Relaxed structures: Fm-3m Cu(100) on C2/c LuNbO4(010)

4 cells of Cu(100) on 1 of LuNbO4(010), with [01-1] along [001]; the film is strained by +4.5% and −2.9% in the plane and −0.4% along its normal. The learned potential PET-MAD placed the film on the substrate, for up to three pairs of terminations. DFT then relaxed up to 6 Å on each side of the interface, with the rest of the substrate held and the rest of the film rigid, and the same atoms of each slab alone.

The slab of C2/c LuNbO4(010) alone (8 Lu, 8 Nb and 32 O atoms), relaxed in r2SCAN+rVV10:
48
Lattice="5.0189 0 0 0.3461 5.1506 0 0 0 34.56" pbc="T T F"
O 2.729 1.109 6.91
O 5.15 4.057 6.913
Nb 3.762 0.005 7.941
Lu 1.424 2.579 7.909
O 4.988 1.246 8.785
O 2.89 3.906 8.779
O 2.425 1.306 9.582
O 0.434 3.845 9.586
Nb 1.255 0.002 10.361
Lu 3.938 2.576 10.597
O 5.065 0.864 11.476
O 2.81 4.286 11.474
O 2.639 1.707 12.318
O 5.235 3.443 12.318
Lu 3.764 0 13.228
Nb 1.428 2.575 13.425
O 0.281 1.284 14.262
O 2.575 3.867 14.262
O 2.79 1.284 14.943
O 5.084 3.867 14.943
Nb 3.937 2.575 15.78
Lu 1.255 0 15.977
O 0.13 1.707 16.887
O 2.726 3.443 16.887
O 2.553 0.868 17.673
O 0.303 4.283 17.673
Lu 1.428 2.575 18.583
Nb 3.764 0 18.78
O 4.911 1.291 19.617
O 2.963 3.86 19.617
O 2.402 1.291 20.298
O 0.454 3.86 20.298
Nb 1.255 0 21.135
Lu 3.937 2.575 21.332
O 5.062 0.868 22.242
O 2.812 4.283 22.242
O 2.647 1.703 23.052
O 5.227 3.447 23.052
Lu 3.765 0 23.944
Nb 1.428 2.576 24.148
O 0.268 1.265 24.935
O 2.589 3.886 24.936
O 2.726 1.313 25.731
O 5.15 3.839 25.731
Lu 1.255 0.001 26.582
Nb 3.938 2.576 26.572
O 4.99 1.481 27.586
O 2.886 3.671 27.586

The strained slab of Fm-3m Cu(100) alone (28 Cu atoms), relaxed in r2SCAN+rVV10:
28
Lattice="5.0189 0 0 0.3461 5.1506 0 0 0 24" pbc="T T F"
Cu 0.086 1.271 6.777
Cu 2.595 1.279 6.776
Cu 5.273 3.848 6.777
Cu 2.763 3.856 6.776
Cu 1.424 2.563 8.488
Cu 3.934 2.563 8.487
Cu 1.597 5.139 8.492
Cu 4.106 5.139 8.488
Cu 2.592 1.276 10.258
Cu 5.101 1.277 10.258
Cu 2.766 3.85 10.258
Cu 5.275 3.851 10.258
Cu 1.425 2.563 12.001
Cu 3.934 2.563 12.001
Cu 1.598 5.139 12.001
Cu 4.107 5.139 12.001
Cu 2.594 1.278 13.746
Cu 5.104 1.278 13.746
Cu 2.767 3.853 13.746
Cu 5.277 3.853 13.746
Cu 1.423 2.562 15.516
Cu 3.932 2.562 15.516
Cu 1.596 5.137 15.516
Cu 4.106 5.137 15.516
Cu 2.592 1.275 17.224
Cu 5.102 1.275 17.224
Cu 2.765 3.85 17.224
Cu 5.275 3.85 17.224
